Relaxed surfaces of Sc8As4Se3 (C2/m)

Miller indices refer to the conventional cell with roughly a = 10.9 Å, b = 10.9 Å, c = 7.7 Å, beta = 134.9°. A slab's termination, or an adsorbate's site, needn't be the most stable one. Unless it was free, the lattice is the bulk crystal's, which may come from another functional.

A (001) slab with AsSc4Se3 beyond the crystal's formula (As9Sc20Se9), relaxed in r2SCAN:
38
Lattice="7.6704 0 0 -0.0101 7.6704 0 0 0 25.9019" pbc="T T F"
Se 1.923 1.926 7.374
Se 5.726 1.92 7.371
Se 1.913 5.728 7.371
As 5.719 5.727 7.368
Sc 7.61 3.869 7.731
Sc 3.859 7.615 7.731
Sc 7.613 7.623 7.719
Sc 3.864 3.869 8.002
Sc 1.896 1.899 10.236
Sc 5.785 1.882 10.205
Sc 1.875 5.787 10.205
Sc 5.758 5.766 10.184
As 3.833 0.003 10.278
As -0.002 3.833 10.278
As 7.659 7.669 10.299
Sc 0.032 0.032 12.945
Sc 3.803 0.04 12.951
As 1.919 1.922 12.951
Se 5.754 1.922 12.951
Sc 0.035 3.803 12.951
Sc 3.807 3.812 12.957
Se 1.914 5.757 12.951
Se 5.749 5.757 12.951
As 3.84 0.01 15.624
As 0.005 3.84 15.624
As 3.84 3.845 15.603
Sc 1.942 1.944 15.666
Sc 5.724 1.961 15.697
Sc 1.954 5.727 15.697
Sc 5.74 5.748 15.718
Sc 7.635 7.645 17.9
Sc 3.885 3.891 18.183
Sc 7.64 3.899 18.171
Sc 3.889 7.645 18.171
Se 1.915 1.918 18.528
Se 5.783 1.923 18.531
Se 1.916 5.786 18.531
As 5.78 5.787 18.534

A (001) slab with Sc8Se6 beyond the crystal's formula (As16Sc40Se18), relaxed in r2SCAN:
74
Lattice="7.6704 0 0 0.0202 15.3408 0 0 0 25.9019" pbc="T T F"
Se 1.92 5.735 7.448
Se 5.751 5.737 7.444
Se 1.934 9.619 7.405
As 5.742 9.618 7.403
Se 1.952 13.44 7.427
Se 5.751 13.451 7.421
Se 1.92 1.987 7.467
As 5.755 1.992 7.474
Sc 3.88 7.7 7.746
Sc 7.631 11.492 7.75
Sc 3.878 0.115 7.798
Sc 7.629 0.117 7.786
Sc 7.632 7.684 7.756
Sc 3.891 11.485 8.044
Sc 3.879 3.822 8.176
Sc 7.629 3.822 8.161
Sc 1.941 1.927 10.249
Sc 5.738 1.959 10.233
Sc 1.948 5.738 10.246
Sc 5.733 5.767 10.231
Sc 1.881 9.537 10.228
Sc 5.789 9.558 10.208
Sc 5.823 13.508 10.242
As 7.676 7.624 10.329
As 3.838 7.67 10.291
As 0.02 11.521 10.287
Sc 1.908 13.485 10.267
As 3.839 0.018 10.354
As 0.007 0.067 10.357
Sc 0.043 3.846 12.907
Sc 3.808 3.845 12.887
As 1.916 5.728 12.927
Se 5.769 5.727 12.931
Sc 3.826 11.547 12.927
Sc 0.058 11.55 12.946
Se 1.924 1.914 12.951
Se 5.759 1.914 12.951
Sc 0.043 7.621 12.974
Sc 3.811 7.617 12.956
Se 1.934 9.584 12.951
Se 5.769 9.584 12.951
As 1.952 13.44 12.975
Se 5.77 13.441 12.97
Sc 0.061 15.323 13.015
Sc 3.826 15.322 12.994
As 0.009 3.809 15.548
As 3.841 3.76 15.545
Sc 1.96 5.682 15.635
As 3.849 7.647 15.615
As 0.03 11.498 15.611
As 3.863 11.544 15.573
Sc 1.908 1.9 15.653
Sc 5.781 1.868 15.669
Sc 5.716 5.66 15.66
Sc 1.988 9.631 15.674
Sc 5.75 9.61 15.694
Sc 1.92 13.43 15.656
Sc 5.806 13.401 15.671
Sc 3.889 0.005 17.74
Sc 7.639 0.005 17.726
Sc 7.648 7.683 17.858
Sc 3.889 3.71 18.116
Sc 7.641 3.712 18.104
Sc 3.907 11.483 18.146
Sc 3.908 7.676 18.152
Sc 7.659 11.468 18.156
Se 1.929 1.84 18.435
As 5.764 1.835 18.428
Se 1.916 5.728 18.475
Se 5.788 5.717 18.48
Se 1.934 9.549 18.497
As 5.797 9.55 18.499
Se 1.949 13.433 18.454
Se 5.788 13.43 18.458

A (001) slab with Sc8Se6 beyond the crystal's formula (As16Sc40Se18), relaxed in r2SCAN:
74
Lattice="7.6704 0 0 0.0202 15.3408 0 0 0 25.9019" pbc="T T F"
Se 1.943 1.943 7.318
As 5.738 9.606 7.345
Se 5.772 13.502 7.328
Se 1.917 5.744 7.392
Se 5.722 5.655 7.351
Se 1.934 9.609 7.367
Se 1.964 13.421 7.403
Sc 3.884 7.706 7.722
Sc 7.617 7.703 7.706
Sc 7.618 11.476 7.724
Sc 0.076 15.336 7.74
Sc 3.824 0.037 7.771
Sc 0.022 3.832 7.762
Sc 3.909 11.481 7.972
Sc 3.781 3.859 8.096
Sc 1.898 1.895 10.192
Sc 5.776 1.888 10.179
Sc 1.899 5.763 10.242
Sc 5.782 5.782 10.199
Sc 1.887 9.549 10.194
Sc 5.779 9.579 10.167
Sc 1.934 13.443 10.246
Sc 5.81 13.46 10.187
As 0.013 0 10.307
As 7.656 3.829 10.29
As 3.84 7.678 10.274
As 7.67 7.668 10.288
As 0.024 11.509 10.276
As 3.866 15.338 10.297
Sc 0.042 3.869 12.949
As 1.924 5.752 12.947
Sc 0.037 7.638 12.927
Se 5.781 13.418 12.948
Sc 0.06 15.306 12.937
Se 1.924 1.914 12.951
Se 5.759 1.914 12.951
Sc 3.808 3.862 12.965
Se 5.758 5.75 12.954
Sc 3.808 7.63 12.951
Se 1.934 9.584 12.951
Se 5.769 9.584 12.951
Sc 0.061 11.538 12.951
Sc 3.832 11.529 12.975
As 1.944 13.416 12.955
Sc 3.826 15.299 12.953
As 3.836 3.827 15.595
As 7.673 3.83 15.605
As 3.844 7.658 15.626
As 0.029 11.49 15.628
As 3.869 11.5 15.614
As 3.883 15.339 15.612
Sc 1.951 1.932 15.71
Sc 5.743 1.939 15.722
Sc 1.935 5.725 15.656
Sc 5.729 5.708 15.715
Sc 1.982 9.619 15.708
Sc 5.76 9.589 15.734
Sc 1.969 13.405 15.66
Sc 5.757 13.385 15.703
Sc 0.088 15.308 17.806
Sc 7.63 7.687 17.93
Sc 0.025 3.79 18.131
Sc 3.847 15.335 18.139
Sc 3.793 3.831 18.162
Sc 3.921 7.692 18.178
Sc 3.922 11.465 18.196
Sc 7.655 11.462 18.18
Se 1.905 5.747 18.499
Se 1.935 9.558 18.535
Se 1.952 13.424 18.51
Se 1.905 1.884 18.584
Se 5.767 5.666 18.574
As 5.801 9.562 18.557
Se 5.817 13.512 18.551
